Relaxed structures: amorphous Zn55Ga34W11 oxide

A learned potential made each cell by melting and quenching, and DFT then relaxed it at 0 K.

A cell of the glass, with its volume free (Ga14O59W5Zn23), relaxed in r2SCAN+rVV10:
101
Lattice="10.7035 0 0 0 10.7035 0 0 0 10.7035" pbc="T T T"
O 9.573 3.613 0.057
Ga 9.667 1.814 0.252
Ga 0.325 4.756 0.337
O 10.241 6.456 0.34
Ga 6.006 7.734 0.41
Zn 1.458 10.635 0.394
O 5.172 1.202 0.613
Ga 3.597 2.298 0.632
Zn 7.998 9.86 0.653
Zn 4.29 10.01 0.706
Zn 2.572 7.388 0.804
O 7.127 4.755 1.088
Zn 10.492 8.27 1.101
O 4.415 8.086 1.217
Zn 8.539 6.012 1.354
O 2.29 1.296 1.531
O 7.524 7.707 1.512
O 1.38 4.024 1.593
O 1.488 8.994 1.651
O 4.152 3.62 1.836
O 9.966 1.327 2.048
Ga 5.916 4.058 2.309
Ga 5.812 0.805 2.376
O 2.679 6.295 2.368
O 7.343 10.44 2.474
Zn 0.642 2.54 2.571
O 9.741 5.416 2.737
O 9.469 8.956 2.666
O 4.288 10.572 2.769
O 6.628 2.405 2.875
Ga 2.764 4.503 2.859
Zn 4.405 7.083 2.986
Zn 8.321 1.531 3.166
Ga 2.903 0.942 3.375
O 5.501 5.476 3.373
W 7.776 8.454 3.492
O 5.974 8.353 3.59
Zn 1.96 8.71 3.554
Zn 10.407 10.406 3.602
O 2.173 2.642 3.751
O 8.117 6.786 4.162
O 10.418 3.455 4.276
O 1.563 10.655 4.278
W 9.495 4.986 4.428
O 3.344 7.916 4.57
O 9.308 0.962 4.717
O 3.064 4.683 4.768
O 4.082 1.545 4.92
O 7.819 4.282 4.881
O 0.329 8.535 4.937
Zn 6.408 5.749 5.017
O 8.098 9.343 5.009
Zn 4.962 8.621 5.331
Ga 2.85 3.021 5.53
O 10.409 6.073 5.49
Zn 3.478 6.244 5.727
Zn 10.433 2.179 5.882
O 5.673 10.255 5.884
O 7.06 1.708 6.106
O 5.351 6.863 6.118
Ga 8.398 0.052 6.21
Zn 1.307 0.097 6.339
W 0.51 7.684 6.499
W 4.703 0.9 6.591
O 1.5 2.3 6.697
O 9.472 3.766 6.725
W 7.638 3.288 6.809
O 1.808 6.465 6.817
O 4.262 2.786 6.956
O 3.201 0.122 7.065
O 10.104 0.386 7.076
O 6.399 4.51 7.059
O 1.5 9.024 7.386
O 9.811 7.661 7.576
O 7.794 9.961 7.811
Zn 5.179 6.716 8.034
O 3.815 5.314 8.068
O 4.654 8.65 8.112
O 5.529 0.854 8.318
O 7.953 2.748 8.479
Ga 6.122 9.741 8.53
Ga 4.321 3.659 8.583
Zn 9.631 4.222 8.74
Zn 2.083 5.782 8.698
Ga 2.897 8.933 8.722
Zn 1.398 2.378 8.751
Zn 9.496 10.498 8.889
O 8.343 5.605 9.074
O 0.831 4.419 9.201
Zn 9.226 7.283 9.406
O 3.08 2.747 9.638
O 2.229 7.44 9.642
O 5.744 3.521 9.722
O 5.887 6.492 9.806
O 0.31 1.067 9.858
Zn 6.534 1.728 9.869
Ga 6.877 4.933 9.962
O 2.983 10.217 9.998
O 9.466 9.028 10.251
O 8.196 0.876 10.395
O 6.273 9.432 10.358

A cell of the glass, with its volume free (Ga14O56W4Zn23), relaxed in r2SCAN+rVV10:
97
Lattice="10.5859 0 0 0 10.5859 0 0 0 10.5859" pbc="T T T"
O 5.671 1.167 0.069
Ga 7.282 0.272 0.239
Zn 2.719 6.64 0.354
O 8.213 2.956 0.458
Zn 9.93 9.685 0.47
O 6.566 9.069 0.604
O 0.123 4.706 0.838
O 7.165 5.658 0.964
Ga 3.788 0.962 1.077
Zn 3.3 3.941 1.113
O 8.565 0.375 1.51
Zn 8.465 7.011 1.541
O 4.123 9.792 1.647
O 1.917 1.066 1.683
O 4.675 4.855 2.107
O 2.126 6.464 2.151
W 5.675 9.057 2.23
O 0.007 9.302 2.273
Zn 8.634 2.154 2.395
Ga 6.483 4.699 2.415
O 1.946 3.728 2.549
O 4.223 1.965 2.581
W 0.376 4.841 2.676
O 9.982 6.453 2.654
Zn 0.948 7.809 2.828
O 7.595 8.297 2.87
Zn 0.715 0.357 2.983
O 5.082 7.57 2.985
O 7.033 3.073 3.178
O 9.806 3.607 3.204
Zn 3.731 6.105 3.23
Zn 8.815 9.801 3.211
O 6.233 10.408 3.276
Zn 5.798 1.685 3.553
Ga 2.719 2.337 3.571
O 9.564 0.915 3.833
O 7.311 5.63 3.781
O 0.956 5.391 4.405
O 1.698 1.122 4.537
Ga 7.563 7.311 4.458
O 1.526 8.205 4.774
O 3.372 3.396 4.936
O 9.221 8.063 4.992
Zn 7.537 4.249 5.097
O 3.595 6.516 5.15
O 4.082 9.329 5.167
Zn 10.212 1.956 5.308
Zn 10.577 6.772 5.415
O 5.554 1.581 5.564
O 8.305 2.53 5.832
Zn 1.986 4.459 5.826
W 3.019 8.172 5.838
O 6.582 7.195 6.033
Zn 1.547 0.277 6.189
O 7.637 10.347 6.24
O 5.968 4.235 6.291
O 8.798 5.373 6.28
Ga 4.482 3.129 6.368
O 0.474 3.266 6.43
Zn 5.052 5.941 6.422
Zn 9.344 9.332 6.435
W 7.098 1.401 6.511
O 10.301 0.38 6.795
O 0.877 6.031 7.068
O 2.062 9.294 7.154
Ga 10.193 4.609 7.283
Ga 7.815 6.585 7.285
O 3.45 4.581 7.352
O 3.845 7.424 7.529
O 4.093 2.068 7.874
O 8.988 7.974 7.851
O 6.926 1.801 8.239
Zn 2.407 6.05 8.311
O 6.108 9.456 8.541
Zn 9.93 0.848 8.636
Zn 4.948 0.572 8.801
O 9.482 5.116 8.926
O 6.809 6.836 8.852
Ga 3.711 3.573 9.015
Ga 4.738 8.335 8.977
Ga 1.904 9.273 9.055
Ga 7.738 8.62 9.199
Zn 10.218 6.95 9.282
O 0.011 2.479 9.423
O 1.517 7.514 9.544
O 3.61 9.791 9.452
O 8.463 10.389 9.463
O 5.41 4.214 9.615
O 0.692 10.411 9.781
Zn 6.625 2.858 10.032
O 2.689 4.887 9.961
Ga 9.619 3.805 10.247
Ga 5.928 5.879 10.209
O 4.549 7.121 10.365
O 3.22 2.339 10.455
O 9.046 7.947 10.526
Zn 1.291 1.686 10.571

A cell of the glass, with its volume free (Ga14O59W5Zn23), relaxed in r2SCAN+rVV10:
101
Lattice="10.8133 0 0 0 10.8133 0 0 0 10.8133" pbc="T T T"
Ga 4.399 9.164 0.042
Zn 6.344 3.317 0.234
O 5.889 8.199 0.268
Zn 7.391 9.371 0.434
Zn 8.523 1.448 0.484
O 10.778 7.495 0.541
Zn 0.589 0.635 0.608
O 8.347 6.583 0.728
O 10.519 4.582 0.973
Zn 6.38 6.507 1.003
Ga 1.492 8.39 1.133
Ga 3.66 1.462 1.254
O 3.009 3.437 1.317
O 4.275 10.433 1.356
O 0.711 9.911 1.776
Zn 1.077 3.601 1.998
Ga 9.523 5.721 1.983
O 6.024 3.208 2.124
O 8.254 9.789 2.061
Ga 4.447 4.172 2.244
O 4.92 5.942 2.16
O 8.327 1.868 2.444
O 2.184 7.274 2.375
O 0.828 1.635 2.588
Zn 9.858 9.044 2.61
O 8.091 4.832 2.829
O 3.458 1.323 3.119
Ga 3.852 7.123 3.101
O 9.802 7.139 3.177
Ga 4.297 10.197 3.217
O 5.033 8.476 3.362
O 0.795 4.806 3.517
W 7.867 3.18 3.557
Zn 7.451 10.509 3.6
W 1.183 0.272 3.759
Zn 0.872 6.726 3.776
O 2.529 9.823 3.834
O 5.668 0.311 4.025
O 4.116 3.899 4.084
O 10.491 10.247 4.103
Ga 4.805 1.994 4.266
Zn 2.342 4.553 4.54
O 6.444 2.947 4.704
O 9.215 3.236 4.713
Zn 8.636 7.166 4.735
O 3.4 6.366 4.771
Zn 5.102 5.326 5.15
Zn 5.991 8.201 5.089
O 7.797 8.889 5.057
O 8.093 0.646 5.269
O 6.805 6.241 5.279
O 1.356 1.08 5.373
O 0.983 7.764 5.357
O 4.161 1.97 6.034
Ga 2.692 7.826 6.065
O 1.573 3.777 6.207
Zn 10.275 3.852 6.238
O 9.453 5.871 6.169
O 4.429 8.424 6.18
Ga 2.405 2.082 6.491
W 8.271 10.336 6.629
Zn 5.68 2.945 6.799
Ga 7.727 5.545 6.803
O 9.784 9.277 6.774
Zn 0.142 6.822 6.863
O 7.475 3.783 7.044
O 4.745 4.803 7.088
O 2.078 6.505 7.394
O 6.768 9.761 7.405
Zn 2.642 4.711 7.49
O 2.179 9.232 7.579
Zn 4.949 9.205 7.76
O 8.862 0.754 7.86
Ga 0.354 9.409 7.955
O 6.34 1.759 8.135
O 9.986 3.168 8.063
O 6.664 6.293 8.118
O 2.155 1.886 8.284
Ga 8.112 2.529 8.259
O 0.083 7.686 8.734
Zn 0.057 1.602 8.759
W 5.084 5.697 8.807
O 4.338 7.307 8.916
Zn 2.261 7.634 8.94
Zn 2.521 0.045 9.099
O 9.27 5.66 9.148
O 3.484 4.624 9.23
O 4.498 10.284 9.285
O 0.512 10.609 9.286
Ga 5.771 0.86 9.581
O 8.438 8.527 9.639
Zn 3.017 2.894 9.943
O 7.949 3.078 10.074
Zn 9.765 3.896 10.142
W 9.486 7.184 10.058
O 5.787 5.148 10.396
O 7.142 0.331 10.622
O 4.814 2.107 10.607
O 2.658 8.57 10.561
O 10.271 1.942 10.667
O 2.353 1.166 10.796

A cell of the glass, with its volume free (Ga14O59W5Zn23), relaxed in r2SCAN+rVV10:
101
Lattice="10.7954 0 0 0 10.7954 0 0 0 10.7954" pbc="T T T"
O 10.667 9.358 0.095
O 6.368 6.998 0.195
O 9.25 2.686 0.321
Zn 8.679 9.168 0.335
Zn 5.836 0.044 0.537
W 7.437 3.243 0.54
Zn 3.89 3.684 0.602
O 9.342 7.233 0.697
Zn 1.24 4.853 0.945
Ga 3.469 8.277 0.969
O 1.762 7.521 1.139
O 4.077 10.03 1.191
O 6.986 1.502 1.271
Zn 10.717 2 1.358
O 7.087 9.498 1.397
O 3.974 1.855 1.502
O 7.616 4.301 1.922
Ga 6.397 7.819 1.874
Zn 0.286 9.818 1.883
O 2.719 4.322 1.99
Zn 9.032 5.927 2.249
O 4.604 7.493 2.226
O 1.841 0.056 2.33
O 9.816 0.493 2.263
Zn 7.901 0.232 2.466
O 0.164 5.564 2.481
W 3.554 0.562 2.6
Ga 1.205 7.013 2.894
O 7.583 7.085 3.045
O 0.488 2.838 3.068
O 0.319 8.563 3.372
O 5.052 0.066 3.559
Ga 2.358 3.581 3.642
Zn 10.503 1.195 3.915
O 2.984 1.831 3.992
Zn 4.412 6.725 3.994
O 8.928 4.973 4.123
O 2.479 6.773 4.214
Ga 10.415 4.017 4.3
O 7.761 10.604 4.323
Ga 7.647 6.154 4.639
O 3.917 4.163 4.741
O 6.073 2.393 4.77
O 5.904 5.554 4.815
O 2.735 9.976 4.83
Ga 1.047 9.27 4.92
O 1.294 4.422 4.996
Ga 6.266 0.525 5.056
O 5.21 7.957 5.311
O 9.915 2.502 5.402
O 0.029 10.76 5.354
W 5.468 3.837 5.621
Zn 3.244 1.083 5.736
Ga 1.724 6.061 5.828
Ga 4.158 9.344 5.788
Zn 8.933 10.368 5.816
O 8.678 7.12 5.866
O 0.772 7.81 6.044
O 4.929 0.189 6.273
O 7.194 4.196 6.43
Zn 0.345 1.599 6.614
Zn 8.408 2.673 6.623
O 7.659 0.787 6.783
Zn 4.907 6.987 6.956
O 0.188 5.787 7.098
O 2.15 1.359 7.2
O 3.031 6.067 7.17
W 9.905 7.409 7.156
O 9.637 9.218 7.228
O 4.752 3.415 7.255
O 3.724 8.713 7.473
O 9.374 3.737 8.066
Zn 7.544 4.935 8.178
Zn 3.212 4.417 8.303
O 5.912 6.154 8.303
Zn 2.376 7.624 8.344
O 1.489 3.5 8.414
O 10.757 1.075 8.521
O 8.904 6.716 8.509
Ga 7.269 0.328 8.579
Ga 0.087 4.651 8.588
O 0.539 7.959 8.775
Zn 5.433 2.367 9.028
Zn 4.095 9.793 9.023
Zn 10.435 9.983 9.012
O 7.37 2.122 9.144
W 1.941 1.586 9.16
Zn 9.387 2.202 9.277
O 5.571 0.138 9.38
O 3.569 2.325 9.453
O 8.459 10.107 9.466
O 2.372 10.658 9.457
Ga 4.998 6.403 9.902
O 3.82 7.947 9.963
O 7.802 4.615 10.064
O 3.68 5.138 10.058
O 0.417 5.551 10.195
Zn 8.07 6.488 10.292
Ga 0.248 7.457 10.611
O 1.18 2.07 10.736
O 5.674 3.375 10.77

A cell of the glass, with its volume free (Ga14O56W4Zn23), relaxed in r2SCAN+rVV10:
97
Lattice="10.8036 0 0 0 10.8036 0 0 0 10.8036" pbc="T T T"
O 8.991 0.654 0.18
Zn 1.352 9.54 0.183
O 1.352 7.413 0.28
O 7.659 6.413 0.5
W 7.314 0.152 0.635
O 2.643 4.961 0.625
O 5.687 4.406 0.823
Zn 9.141 8.41 0.946
W 3.646 0.813 0.978
O 6.339 1.636 1.064
Ga 9.254 5.4 1.061
Ga 3.883 8.496 1.127
O 1.898 0.571 1.185
O 8.444 3.765 1.275
O 0.278 4.599 1.259
O 4.541 6.8 1.314
O 7.337 9.373 1.484
O 10.677 9.511 1.527
Ga 6.237 6.057 1.591
Ga 10.099 0.401 1.818
O 4.619 10.193 1.83
O 9.758 6.925 2.114
O 3.968 2.067 2.258
Zn 5.649 3.176 2.44
Zn 3.352 5.585 2.484
O 2.603 8.469 2.478
O 8.313 0.77 2.615
O 10.578 1.989 2.606
Zn 0.867 7.595 2.559
Ga 8.737 2.802 2.834
Ga 0.729 4.131 2.996
O 6.656 6.404 3.314
O 1.631 5.762 3.368
O 4.485 4.467 3.602
Zn 3.421 9.849 3.561
O 7.124 3.168 3.683
O 9.804 4.13 3.771
Zn 9.078 7.27 3.882
O 1.733 2.932 3.984
Zn 6.218 8.115 4.034
Zn 3.612 2.796 4.166
Ga 8.328 10.613 4.249
O 10.222 10.7 4.218
Ga 0.684 1.411 4.275
O 7.997 8.825 4.324
O 0.284 7.853 4.521
O 4.864 9.274 4.673
O 2.03 10.697 4.673
Zn 5.847 5.295 4.797
Ga 0.548 9.534 5.098
Zn 1.307 6.311 5.244
O 8.578 6.212 5.396
O 7.288 0.622 5.498
O 4.402 1.671 5.522
Zn 6.906 2.459 5.462
Ga 9.452 4.641 5.52
O 0.293 1.762 6.044
O 5.679 6.921 5.989
Zn 4.096 8.151 6.111
O 0.333 4.893 6.219
Zn 6.044 10.169 6.224
Zn 3.275 0.322 6.316
O 5.968 3.974 6.311
O 2.698 6.898 6.46
Zn 7.737 7.448 6.518
O 8.584 3.386 6.559
Zn 4.4 3.071 6.835
Ga 0.97 3.275 6.867
O 2.708 3.832 6.939
O 0.433 9.83 6.905
O 7.228 9.058 7.294
O 4.36 9.796 7.268
Ga 2.902 5.524 7.635
O 2.193 1.064 7.75
Zn 7.176 4.458 7.739
Zn 5.532 6.779 7.93
W 0.488 0.518 7.968
O 9.297 0.649 7.984
Ga 9.052 2.466 8.13
O 7.497 6.252 8.208
O 0.109 2.561 8.427
O 4.456 5.284 8.598
Zn 8.296 9.946 8.566
O 1.592 5.49 8.922
O 7.579 3.054 9.027
Zn 4.833 9.579 9.148
O 0.576 10.531 9.532
O 5.625 7.822 9.578
Ga 7.443 7.362 9.698
O 6.558 10.595 9.836
O 8.756 8.607 9.872
O 4.039 1.476 10.223
O 10.088 5.761 10.204
Zn 4.298 5.126 10.469
O 3.347 9.558 10.516
W 1.076 5.707 10.622
Zn 7.081 3.263 10.802

A cell of the glass, with its volume free (Ga14O58W5Zn22), relaxed in r2SCAN+rVV10:
99
Lattice="10.7335 0 0 0 10.7335 0 0 0 10.7335" pbc="T T T"
Ga 6.81 10.112 0.027
Zn 3.605 6.23 0.276
O 2.804 0.275 0.503
O 8.409 6.195 0.547
Zn 10.153 7.143 0.48
Zn 6.263 2.475 0.55
O 7.242 8.448 0.772
O 1.569 2.998 0.856
Zn 2.013 9.307 0.934
W 3.052 1.978 1.008
O 0.087 9.039 1.043
O 0.71 5.818 1.103
O 6.411 0.585 1.343
Ga 10.166 1.66 1.586
Zn 8.1 4.853 1.918
O 6.48 3.662 2.011
O 9.055 0.188 2.124
O 9.34 3.182 2.085
O 3.434 5.501 2.06
O 4.789 8.385 2.412
O 3.684 2.083 2.638
Zn 6.704 7.836 2.6
Ga 1.682 5.493 2.697
Ga 10.523 9.877 2.7
O 0.763 0.823 2.754
Zn 5.057 4.894 2.815
Ga 7.399 0.167 2.881
O 2.185 9.273 2.916
O 6.651 6.046 3.201
O 9.263 5.509 3.486
O 1.041 4.005 3.613
W 3.802 9.115 3.67
O 7.251 9.268 3.735
Zn 6.723 2.981 3.786
Ga 9.922 3.775 3.784
O 4.536 10.689 4.04
O 1.471 6.713 4.057
O 10.041 8.889 4.097
O 7.218 1.224 4.38
Zn 10.358 6.95 4.402
O 5.013 3.691 4.509
Ga 0.995 1.3 4.563
Zn 4.115 1.921 4.63
O 10.066 2.106 4.771
Ga 7.701 5.701 4.814
O 8.093 3.788 5.01
O 3.959 8.104 5.17
Ga 8.426 8.868 5.186
O 2.343 2.291 5.321
Zn 1.811 4.132 5.428
O 8.72 7.063 5.551
O 1.475 10.651 5.705
Zn 6.19 0.088 5.793
Ga 8.544 2.096 5.836
Zn 2.372 7.008 5.789
O 6.188 5.893 5.977
Ga 4.833 4.673 6.083
O 3.114 5.281 6.212
O 4.665 1.092 6.443
O 0.121 4.619 6.417
Zn 5.621 7.643 6.41
O 6.808 9.108 6.408
O 9.3 9.753 6.599
O 1.077 7.977 6.814
Ga 0.395 9.714 6.83
Zn 2.774 0.909 6.962
O 7.39 1.271 6.992
O 9.632 2.427 7.541
O 5.103 3.782 7.709
Zn 5.663 1.835 7.886
O 8.349 4.816 7.937
O 4.405 7.579 7.939
W 10.033 4.248 7.959
Zn 8.106 9.074 7.989
O 3.1 9.949 8.152
O 2.437 2.145 8.398
Zn 0.336 7.364 8.359
O 0.391 10.442 8.55
Zn 8.417 1.372 8.716
Zn 6.727 4.175 8.703
O 7.271 7.421 8.738
Zn 3.451 3.689 8.757
O 0.077 5.63 9.016
W 3.99 8.818 9.135
Zn 0.84 1.535 9.167
O 6.848 2.319 9.455
O 10.724 3.358 9.522
O 9.84 8.153 9.541
O 5.397 9.927 9.576
O 8.234 10.344 9.565
O 2.72 5.067 9.8
Ga 10.12 9.923 10.075
O 6.254 5.169 10.265
O 2.685 8.156 10.287
W 6.88 6.869 10.357
Ga 1.065 4.604 10.461
O 5.094 7.407 10.56
O 10.418 0.96 10.66
O 4.318 2.671 10.691
